Relaxed surfaces of YCaNi4Si4 (P4/mmm)

Miller indices refer to the conventional cell with roughly a = 4.0 Å, c = 9.6 Å. A slab's termination, or an adsorbate's site, needn't be the most stable one. Unless it was free, the lattice is the bulk crystal's, which may come from another functional.

A (001) slab (1 Ca, 4 Ni, 4 Si and 1 Y atoms), relaxed in r2SCAN with the first 5 atoms held:
10
Lattice="3.9524 0 0 0 3.9524 0 0 0 23.6053" pbc="T T F"
Si 0 0 6.523
Ni 1.976 0 7.542
Ni 0 1.976 7.542
Si 1.976 1.976 8.708
Y 0 0 9.923
Si 1.976 1.976 11.103
Ni 1.976 0 12.274
Ni 0 1.976 12.274
Si 0 0 13.468
Ca 1.976 1.976 14.6

A (001) slab (1 Ca, 4 Ni, 4 Si and 1 Y atoms), relaxed in r2SCAN with the first 5 atoms held:
10
Lattice="3.9524 0 0 0 3.9524 0 0 0 23.6053" pbc="T T F"
Ca 1.976 1.976 6.478
Si 0 0 7.613
Ni 1.976 0 8.808
Ni 0 1.976 8.808
Si 1.976 1.976 9.967
Y 0 0 11.118
Si 1.976 1.976 12.39
Ni 1.976 0 13.545
Ni 0 1.976 13.545
Si 0 0 14.563

A (001) slab with H added as an adsorbate (4 Ca, 1 H, 16 Ni, 16 Si and 4 Y atoms), relaxed in r2SCAN with the first 20 atoms held:
41
Lattice="7.9049 0 0 0 7.9049 0 0 0 23.6053" pbc="T T F"
Si 0 0 6.523
Si 3.952 0 6.523
Si 0 3.952 6.523
Si 3.952 3.952 6.523
Ni 1.976 0 7.542
Ni 5.929 0 7.542
Ni 0 1.976 7.542
Ni 3.952 1.976 7.542
Ni 1.976 3.952 7.542
Ni 5.929 3.952 7.542
Ni 0 5.929 7.542
Ni 3.952 5.929 7.542
Si 1.976 1.976 8.708
Si 5.929 1.976 8.708
Si 1.976 5.929 8.708
Si 5.929 5.929 8.708
Y 0 0 9.923
Y 3.952 0 9.923
Y 0 3.952 9.923
Y 3.952 3.952 9.923
Si 1.977 1.977 11.102
Si 5.928 1.977 11.102
Si 1.977 5.928 11.102
Si 5.928 5.928 11.102
Ni 1.993 0 12.283
Ni 5.912 0 12.283
Ni 0 1.993 12.283
Ni 3.953 1.972 12.278
Ni 1.972 3.953 12.278
Ni 5.933 3.952 12.278
Ni 0 5.912 12.283
Ni 3.952 5.933 12.278
Si 0 0 13.362
Si 3.952 0 13.505
Si 0 3.952 13.505
Si 3.953 3.953 13.461
Ca 1.99 1.99 14.581
Ca 5.915 1.99 14.581
Ca 1.99 5.915 14.581
Ca 5.915 5.915 14.581
H 7.904 7.904 15.04

A (001) slab with H added as an adsorbate (4 Ca, 1 H, 16 Ni, 16 Si and 4 Y atoms), relaxed in r2SCAN with the first 20 atoms held:
41
Lattice="7.9049 0 0 0 7.9049 0 0 0 23.6053" pbc="T T F"
Ca 1.976 1.976 6.478
Ca 5.929 1.976 6.478
Ca 1.976 5.929 6.478
Ca 5.929 5.929 6.478
Si 0 0 7.613
Si 3.952 0 7.613
Si 0 3.952 7.613
Si 3.952 3.952 7.613
Ni 1.976 0 8.808
Ni 5.929 0 8.808
Ni 0 1.976 8.808
Ni 3.952 1.976 8.808
Ni 1.976 3.952 8.808
Ni 5.929 3.952 8.808
Ni 0 5.929 8.808
Ni 3.952 5.929 8.808
Si 1.976 1.976 9.967
Si 5.929 1.976 9.967
Si 1.976 5.929 9.967
Si 5.929 5.929 9.967
Y 0 0 11.147
Y 3.952 0 11.129
Y 0 3.952 11.129
Y 3.952 3.952 11.119
Si 1.972 1.972 12.39
Si 5.933 1.972 12.39
Si 1.972 5.933 12.39
Si 5.933 5.933 12.39
Ni 3.952 1.983 13.535
Ni 1.983 3.952 13.535
Ni 5.922 3.952 13.535
Ni 3.952 5.922 13.535
Ni 1.942 0 13.562
Ni 5.963 0 13.562
Ni 0 1.942 13.562
Ni 0 5.963 13.562
Si 3.952 0 14.532
Si 0 3.952 14.532
Si 3.952 3.952 14.559
Si 0 0 14.779
H 0 0 16.277

A (001) slab with N added as an adsorbate (4 Ca, 1 N, 16 Ni, 16 Si and 4 Y atoms), relaxed in r2SCAN with the first 20 atoms held:
41
Lattice="7.9049 0 0 0 7.9049 0 0 0 23.6053" pbc="T T F"
Si 0 0 6.523
Si 3.952 0 6.523
Si 0 3.952 6.523
Si 3.952 3.952 6.523
Ni 1.976 0 7.542
Ni 5.929 0 7.542
Ni 0 1.976 7.542
Ni 3.952 1.976 7.542
Ni 1.976 3.952 7.542
Ni 5.929 3.952 7.542
Ni 0 5.929 7.542
Ni 3.952 5.929 7.542
Si 1.976 1.976 8.708
Si 5.929 1.976 8.708
Si 1.976 5.929 8.708
Si 5.929 5.929 8.708
Y 0 0 9.923
Y 3.952 0 9.923
Y 0 3.952 9.923
Y 3.952 3.952 9.923
Si 1.987 1.966 11.116
Si 5.918 1.966 11.116
Si 1.987 5.939 11.116
Si 5.918 5.939 11.116
Ni 0 1.916 12.234
Ni 2.036 3.952 12.234
Ni 5.869 3.952 12.234
Ni 0 5.989 12.234
Ni 1.982 0 12.326
Ni 5.923 0 12.326
Ni 3.952 1.971 12.326
Ni 3.952 5.934 12.326
Si 0 3.952 13.282
Si 0 0 13.537
Si 3.952 0 13.527
Si 3.952 3.952 13.537
Ca 1.819 2.133 14.681
Ca 6.085 2.133 14.681
Ca 1.819 5.772 14.681
Ca 6.085 5.772 14.681
N 0 3.952 14.995
